Relaxed structures: Immm LiC(101) on R3m BaTiO3(11-20)

3 cells of LiC(101) on 2 of BaTiO3(11-20), with [1-1-1] along [1-10-1]; the film is strained by +1.7% and −3.8% in the plane and +0.6% along its normal. The learned potential PET-MAD placed the film on the substrate, for up to three pairs of terminations. DFT then relaxed up to 6 Å on each side of the interface, with the rest of the substrate held and the rest of the film rigid, and the same atoms of each slab alone.

The interface (14 Ba, 42 C, 42 Li, 42 O and 14 Ti atoms), relaxed in r2SCAN+rVV10:
154
Lattice="4.0016 0 0 0.0307 11.3289 0 0 0 53.76" pbc="T T F"
O 1.975 4.232 6.982
O 1.99 9.896 6.982
Ba 3.998 5.642 8.014
Ba 4.013 11.307 8.014
O 3.96 2.667 8.157
Ti 2.004 3.031 8.237
O 3.976 8.331 8.157
Ti 2.02 8.695 8.237
O 1.957 1.244 9.498
O 1.973 6.909 9.498
O 1.97 4.158 9.648
O 1.986 9.822 9.648
Ti 2.058 0.079 10.956
Ba 4.006 2.823 11.012
O 3.941 5.612 10.959
Ti 2.073 5.744 10.956
Ba 4.021 8.488 11.012
O 3.956 11.277 10.959
O 1.961 1.338 12.377
O 1.969 4.17 12.412
O 1.977 7.002 12.377
O 1.984 9.834 12.412
O 3.941 2.771 13.808
Ti 2.047 2.886 13.808
Ba 4.014 5.661 13.808
O 3.957 8.436 13.808
Ti 2.062 8.551 13.808
Ba 4.03 11.325 13.808
O 1.961 1.338 15.239
O 1.969 4.17 15.203
O 1.977 7.002 15.239
O 1.984 9.834 15.203
Ti 2.039 0.054 16.634
Ba 4.007 2.829 16.634
O 3.949 5.604 16.634
Ti 2.054 5.718 16.634
Ba 4.022 8.493 16.634
O 3.964 11.268 16.634
O 1.961 1.338 18.03
O 1.977 7.002 18.03
O 1.969 4.17 18.066
O 1.984 9.834 18.066
O 3.941 2.771 19.461
Ti 2.047 2.886 19.461
Ba 4.014 5.661 19.461
O 3.957 8.436 19.461
Ti 2.062 8.551 19.461
Ba 4.03 11.325 19.461
O 1.974 4.17 20.831
O 1.985 9.829 20.85
O 1.963 1.334 20.897
O 1.977 7.012 20.921
Ti 2.043 0.058 22.274
Ba 3.99 2.833 22.263
O 3.947 5.622 22.317
Ti 2.077 5.724 22.329
Ba 4.024 8.477 22.281
O 3.966 11.258 22.289
O 1.944 4.155 23.606
O 1.96 1.279 23.697
O 2.009 9.824 23.696
O 2.024 6.969 23.766
Ba 3.973 0.023 25.101
O 3.938 2.747 25.091
Ti 1.945 2.956 25.061
Ti 1.977 8.626 25.11
Ba 4.015 5.674 25.217
O 0.079 8.422 25.17
O 2.002 4.233 26.265
O 2.213 9.827 26.451
C 1.725 1.493 26.982
Li 3.723 2.738 27.104
C 2.047 7.249 27.118
Li 3.893 8.605 27.081
Li 2.045 5.082 27.914
C 1.114 1.054 27.983
Li 2.442 10.749 28.108
C 2.269 7.336 28.347
C 0.165 4.562 28.647
C 3.313 3.708 28.945
Li 0.239 6.543 29.22
Li 1.486 2.799 29.281
Li 0.658 0.314 30.05
C 2.779 10.41 30.266
Li 2.322 8 30.478
Li 3.506 4 30.993
C 0.836 2.12 31.406
C 0.392 7.201 31.352
C 3.677 6.183 31.487
C 2.448 10.279 31.469
C 1.542 3.143 31.562
Li 2.896 1.269 32.075
Li 1.731 5.325 32.147
Li 0.466 9.261 32.101
Li 1.097 2.802 33.688
Li 3.775 6.579 33.688
Li 2.451 10.355 33.688
C 2.51 1.039 34.409
C 3.23 2.058 34.407
C 1.186 4.815 34.409
C 1.906 5.835 34.407
C 3.864 8.591 34.409
C 0.583 9.611 34.407
Li 0.637 0.297 35.125
Li 3.315 4.073 35.125
Li 1.992 7.85 35.125
Li 2.754 1.627 36.677
Li 1.431 5.403 36.677
Li 0.107 9.18 36.677
C 0.885 0.883 37.397
C 2.843 3.64 37.398
C 3.563 4.66 37.397
C 1.519 7.416 37.398
C 2.24 8.436 37.397
C 0.196 11.193 37.398
Li 0.971 2.898 38.115
Li 3.649 6.675 38.115
Li 2.325 10.451 38.115
Li 0.41 0.452 39.667
Li 3.088 4.229 39.667
Li 1.764 8.005 39.667
C 0.498 2.465 40.388
C 1.219 3.485 40.386
C 3.176 6.241 40.388
C 3.897 7.261 40.386
C 1.853 10.018 40.388
C 2.573 11.037 40.386
Li 2.628 1.723 41.104
Li 1.304 5.5 41.104
Li 3.982 9.276 41.104
Li 0.745 3.055 42.645
Li 3.423 6.831 42.645
Li 2.099 10.608 42.645
C 2.157 1.295 43.364
C 2.874 2.311 43.36
C 0.834 5.071 43.364
C 1.551 6.088 43.36
C 3.511 8.848 43.364
C 0.227 9.864 43.36
Li 0.281 0.549 44.092
Li 2.959 4.325 44.092
Li 1.635 8.101 44.092
Li 2.398 1.885 45.64
Li 1.074 5.661 45.64
Li 3.752 9.437 45.64
C 3.796 0.134 46.358
C 0.509 1.154 46.361
C 2.473 3.91 46.358
C 3.187 4.93 46.361
C 1.149 7.687 46.358
C 1.863 8.706 46.361
Li 0.551 3.2 46.903
Li 3.229 6.976 46.903
Li 1.905 10.753 46.903

The strained slab of Immm LiC(101) alone (42 C and 42 Li atoms), relaxed in r2SCAN+rVV10:
84
Lattice="4.0016 0 0 0.0307 11.3289 0 0 0 33.6" pbc="T T F"
Li 3.215 1.434 7.296
Li 1.891 5.211 7.296
Li 0.568 8.987 7.296
C 1.306 0.713 7.826
C 3.263 3.474 7.828
C 3.984 4.49 7.826
C 1.939 7.25 7.828
C 2.66 8.266 7.826
C 0.616 11.027 7.828
Li 1.388 2.729 8.558
Li 0.065 6.505 8.558
Li 2.743 10.282 8.558
Li 0.821 0.292 10.107
Li 3.499 4.069 10.107
Li 2.176 7.845 10.107
C 0.908 2.305 10.826
C 1.629 3.321 10.825
C 3.586 6.081 10.826
C 0.305 7.097 10.825
C 2.262 9.857 10.826
C 2.983 10.873 10.825
Li 3.042 1.555 11.547
Li 1.718 5.331 11.547
Li 0.395 9.107 11.547
Li 1.145 2.898 13.091
Li 3.823 6.674 13.091
Li 2.499 10.45 13.091
C 2.557 1.134 13.812
C 3.277 2.154 13.81
C 1.234 4.911 13.812
C 1.954 5.93 13.81
C 3.912 8.687 13.812
C 0.63 9.707 13.81
Li 0.685 0.393 14.528
Li 3.363 4.169 14.528
Li 2.039 7.945 14.528
Li 2.802 1.723 16.08
Li 1.478 5.499 16.08
Li 0.154 9.275 16.08
C 0.933 0.979 16.8
C 2.891 3.736 16.801
C 3.611 4.755 16.8
C 1.567 7.512 16.801
C 2.287 8.532 16.8
C 0.243 11.288 16.801
Li 1.018 2.994 17.518
Li 3.696 6.77 17.518
Li 2.373 10.547 17.518
Li 0.457 0.548 19.07
Li 3.135 4.324 19.07
Li 1.812 8.1 19.07
C 0.546 2.561 19.791
C 1.266 3.58 19.789
C 3.224 6.337 19.791
C 3.944 7.356 19.789
C 1.9 10.113 19.791
C 2.621 11.133 19.789
Li 2.675 1.819 20.507
Li 1.352 5.595 20.507
Li 0.028 9.371 20.507
Li 0.792 3.151 22.048
Li 3.47 6.927 22.048
Li 2.147 10.703 22.048
C 2.205 1.391 22.767
C 2.922 2.407 22.764
C 0.881 5.167 22.767
C 1.598 6.183 22.764
C 3.559 8.943 22.767
C 0.275 9.96 22.764
Li 0.329 0.644 23.495
Li 3.007 4.421 23.495
Li 1.683 8.197 23.495
Li 2.446 1.98 25.043
Li 1.122 5.756 25.043
Li 3.8 9.533 25.043
C 3.844 0.23 25.762
C 0.557 1.249 25.764
C 2.52 4.006 25.762
C 3.235 5.026 25.764
C 1.197 7.782 25.762
C 1.911 8.802 25.764
Li 0.599 3.296 26.307
Li 3.277 7.072 26.307
Li 1.953 10.848 26.307
